Relaxed crystal structures

TlF (Pbcm), relaxed in rev-vdW-DF2:
{"group": "Pbcm", "cell": {"a": 6.123, "b": 5.491, "c": 5.224}, "sites": [["Tl", "4d", 0.2547, 1.0102, 0.25], ["F", "4d", 0.8526, 0.0569, 0.25]]}

TlIF (C2/m), relaxed in rev-vdW-DF2:
{"group": "C2/m", "cell": {"a": 20.421, "b": 4.471, "c": 5.892, "beta": 134.91}, "sites": [["Tl", "4i", 0.3639, 0, 0.3305], ["F", "4i", 0.1955, 0, 1.0091], ["I", "4i", 0.0726, 0, 1.0204]]}

TlIBrF (P21/m), relaxed in rev-vdW-DF2:
{"group": "P2_1/m", "cell": {"a": 5.868, "b": 5.088, "c": 8.368, "beta": 82.44}, "sites": [["Tl", "2e", 0.0466, 0.25, 0.1884], ["F", "2e", 0.1931, 0.75, 0.0507], ["I", "2e", 0.4741, 0.75, 0.207], ["Br", "2e", 0.7834, 0.75, 0.4113]]}

TlHgF2 (C2/m), relaxed in rev-vdW-DF2:
{"group": "C2/m", "cell": {"a": 11.729, "b": 3.861, "c": 8.569, "beta": 117.91}, "sites": [["Tl", "4i", 0.311, 0, 0.3753], ["Hg", "4i", 0.9292, 0, 0.0778], ["F", "4i", 0.7736, 0, 0.1514], ["F", "4i", 0.4913, 0, 0.3059]]}

TlIF (C2/m), relaxed in rev-vdW-DF2:
{"group": "C2/m", "cell": {"a": 20.889, "b": 4.288, "c": 9.608, "beta": 122.6}, "sites": [["Tl", "4i", 0.6869, 0, 0.0648], ["Tl", "4i", 0.3733, 0, 0.3938], ["F", "4i", 0.8312, 0, 0.1914], ["F", "4i", 0.2324, 0, 0.2641], ["I", "4i", 0.1169, 0, 0.2752], ["I", "4i", 0.9768, 0, 0.2464]]}

TlIClF (P21/m), relaxed in rev-vdW-DF2:
{"group": "P2_1/m", "cell": {"a": 5.825, "b": 5.091, "c": 8.001, "beta": 82.46}, "sites": [["Tl", "2e", 0.0364, 0.25, 0.2066], ["F", "2e", 0.1914, 0.75, 0.0552], ["I", "2e", 0.4733, 0.75, 0.2117], ["Cl", "2e", 0.7804, 0.75, 0.407]]}
